Relaxed crystal structures

CdHSI (Pmn21), relaxed in vdW-DF3-opt2:
{"group": "Pmn2_1", "cell": {"a": 4.136, "b": 7.04, "c": 6.452}, "sites": [["Cd", "2a", 0, 0.2059, 0], ["H", "2a", 0, 0.7743, 0.1355], ["S", "2a", 0, 0.9189, 0.2778], ["I", "2a", 0, 0.5984, 0.7638]]}

CdS (P63mc), relaxed in vdW-DF3-opt2:
{"group": "P6_3mc", "cell": {"a": 4.152, "c": 6.767}, "sites": [["Cd", "2b", "1/3", "2/3", 0], ["S", "2b", "1/3", "2/3", 0.376]]}

CdTe (F-43m), relaxed in vdW-DF3-opt2:
{"group": "F-43m", "cell": {"a": 6.542}, "sites": [["Cd", "4a", 0, 0, 0], ["Te", "4c", 0.25, 0.25, 0.25]]}

CdBeTe2 (I-42d), relaxed in vdW-DF3-opt2:
{"group": "I-42d", "cell": {"a": 6.15, "c": 11.784}, "sites": [["Cd", "4a", 0, 0, 0], ["Be", "4b", 0, 0, 0.5], ["Te", "8d", 0.3015, 0.25, 0.125]]}

CdZnBe2Te4 (I-4), relaxed in vdW-DF3-opt2:
{"group": "I-4", "cell": {"a": 6.022, "c": 11.739}, "sites": [["Cd", "2a", 0, 0, 0], ["Be", "2b", 0, 0, 0.5], ["Zn", "2c", 0, 0.5, 0.25], ["Be", "2d", 0, 0.5, 0.75], ["Te", "8g", 0.2898, 0.2607, 0.1295]]}

CdBe3Te4 (I-42m), relaxed in vdW-DF3-opt2:
{"group": "I-42m", "cell": {"a": 5.882, "c": 11.611}, "sites": [["Cd", "2a", 0, 0, 0], ["Be", "2b", 0, 0, 0.5], ["Be", "4d", 0, 0.5, 0.25], ["Te", "8i", 0.2746, 0.2746, 0.1349]]}

Li2CdGeS4 (I-4), relaxed in vdW-DF3-opt2:
{"group": "I-4", "cell": {"a": 5.617, "c": 10.772}, "sites": [["Li", "2a", 0, 0, 0], ["Ge", "2b", 0, 0, 0.5], ["Li", "2c", 0, 0.5, 0.25], ["Cd", "2d", 0, 0.5, 0.75], ["S", "8g", 0.255, 0.2785, 0.1167]]}
